Relaxed surfaces of SrZrTeO6 (P312)

Miller indices refer to the conventional cell with roughly a = 5.5 Å, c = 5.3 Å. A slab's termination, or an adsorbate's site, needn't be the most stable one. Unless it was free, the lattice is the bulk crystal's, which may come from another functional.

A (11-20) slab (24 O, 4 Sr, 4 Te and 4 Zr atoms), relaxed in r2SCAN with the first 14 atoms held:
36
Lattice="5.2714 0 0 0 9.3696 0 0 0 25.749" pbc="T T F"
O 3.721 4.571 10.855
Sr 0 0 11.522
Te 2.636 3.123 11.522
Zr 2.636 6.246 11.522
O 1.55 4.571 12.189
O 1.55 1.821 12.442
O 1.55 7.662 12.639
O 3.721 2.977 13.11
O 3.721 6.506 13.307
O 3.721 9.256 13.56
Zr 2.636 1.562 14.227
Sr 0 4.685 14.227
Te 2.636 7.808 14.227
O 1.55 9.256 14.894
O 3.377 6.58 7.785
O 4.001 3.008 7.875
O 3.919 9.306 8.263
Zr 3.012 1.728 8.764
Sr 5.158 4.849 8.867
Te 2.815 7.895 8.906
O 1.57 9.268 9.238
O 1.556 6.646 9.802
O 1.645 3.003 9.873
O 3.867 7.604 10.465
O 3.762 1.786 10.675
O 1.509 6.471 15.074
O 1.405 2.919 15.284
O 3.715 1.961 15.947
O 3.626 7.688 15.876
O 3.701 4.583 16.511
Te 2.457 3.21 16.842
Sr 0.114 0.164 16.882
Zr 2.259 6.413 16.985
O 1.353 4.621 17.486
O 1.27 7.693 17.874
O 1.895 1.895 17.964

A (11-20) slab (36 O, 6 Sr, 6 Te and 6 Zr atoms), relaxed in r2SCAN with the first 20 atoms held:
54
Lattice="5.2714 0 0 0 9.3696 0 0 0 31.1585" pbc="T T F"
O 1.55 7.662 12.639
O 3.721 2.977 13.11
O 3.721 6.506 13.307
O 3.721 9.256 13.56
Zr 2.636 1.562 14.227
Sr 0 4.685 14.227
Te 2.636 7.808 14.227
O 1.55 9.256 14.894
O 1.55 6.506 15.147
O 1.55 2.977 15.344
O 3.721 7.662 15.814
O 3.721 1.821 16.012
O 3.721 4.571 16.264
Sr 0 0 16.932
Te 2.636 3.123 16.932
Zr 2.636 6.246 16.932
O 1.55 4.571 17.599
O 1.55 1.821 17.852
O 1.55 7.662 18.049
O 3.721 2.977 18.519
O 3.414 6.547 7.805
O 4.065 2.974 7.867
O 3.997 9.262 8.314
Zr 3.073 1.693 8.748
Sr 5.175 4.83 8.886
Te 2.863 7.861 8.934
O 1.622 9.251 9.212
O 1.687 2.971 9.838
O 1.565 6.64 9.808
O 3.874 7.564 10.508
O 3.804 1.767 10.667
O 3.744 4.569 10.88
Sr 0.114 9.347 11.436
Te 2.654 3.091 11.495
Zr 2.59 6.209 11.557
O 1.53 4.53 12.159
O 1.566 1.795 12.411
O 3.705 6.48 18.747
O 3.741 9.215 18.999
Zr 2.681 1.524 19.602
Sr 5.157 4.662 19.722
Te 2.618 7.776 19.663
O 1.527 9.254 20.278
O 1.468 6.452 20.491
O 1.398 2.879 20.65
O 3.584 7.656 21.321
O 3.707 1.955 21.351
O 3.649 4.566 21.947
Te 2.408 3.176 22.225
Sr 0.096 0.145 22.273
Zr 2.199 6.377 22.41
O 1.274 4.577 22.845
O 1.206 7.659 23.292
O 1.858 1.862 23.353
